Relaxed surfaces of PrCo2P2 (I4/mmm)

Miller indices refer to the conventional cell with roughly a = 3.9 Å, c = 10.4 Å. A slab's termination, or an adsorbate's site, needn't be the most stable one. Unless it was free, the lattice is the bulk crystal's, which may come from another functional.

A (001) slab (8 Co, 8 P and 4 Pr atoms, net moment 4.6 μB), relaxed in RPBE:
20
Lattice="3.869 0 0 0 7.7381 0 0 0 26.1974" pbc="T T F"
Pr 0 0 8.129
P 1.935 1.92 9.242
P 1.935 5.818 9.242
Co 0 1.948 10.416
Co 1.935 3.869 10.393
Co 0 5.79 10.416
Co 1.935 0 10.487
P 0 3.869 11.539
P 0 0 11.566
Pr 1.935 1.936 13.099
Pr 1.935 5.802 13.099
P 0 0 14.631
P 0 3.869 14.658
Co 1.935 0 15.71
Co 0 1.948 15.781
Co 1.935 3.869 15.804
Co 0 5.79 15.781
P 1.935 1.92 16.955
P 1.935 5.818 16.955
Pr 0 0 18.068

A (001) slab with C added as an adsorbate (1 C, 16 Co, 16 P and 8 Pr atoms, net moment 9 μB), relaxed in RPBE with the first 26 atoms held:
41
Lattice="7.7381 0 0 0 7.7381 0 0 0 26.1974" pbc="T T F"
Pr 0 0 6.879
Pr 3.869 0 6.879
P 1.935 1.92 7.992
P 5.804 1.92 7.992
P 1.935 5.818 7.992
P 5.804 5.818 7.992
Co 1.935 3.869 9.143
Co 5.804 3.869 9.143
Co 1.935 0 9.237
Co 5.804 0 9.237
Co 0 1.948 9.166
Co 3.869 1.948 9.166
Co 0 5.79 9.166
Co 3.869 5.79 9.166
P 0 0 10.316
P 3.869 0 10.316
P 0 3.869 10.29
P 3.869 3.869 10.29
Pr 1.935 1.936 11.849
Pr 5.804 1.936 11.849
Pr 1.935 5.802 11.849
Pr 5.804 5.802 11.849
P 0 0 13.381
P 3.869 0 13.381
P 0 3.869 13.408
P 3.869 3.869 13.408
Co 1.934 0.026 14.445
Co 5.804 7.736 14.447
Co 3.88 1.943 14.527
Co 7.728 1.943 14.526
Co 1.935 3.887 14.541
Co 0.004 5.799 14.51
Co 3.865 5.799 14.51
Co 5.804 3.866 14.552
P 1.934 1.935 15.681
P 5.804 1.923 15.699
P 1.935 5.847 15.69
P 5.804 5.768 15.739
Pr 3.887 7.705 16.936
Pr 7.721 7.705 16.936
C 5.804 6.302 17.382
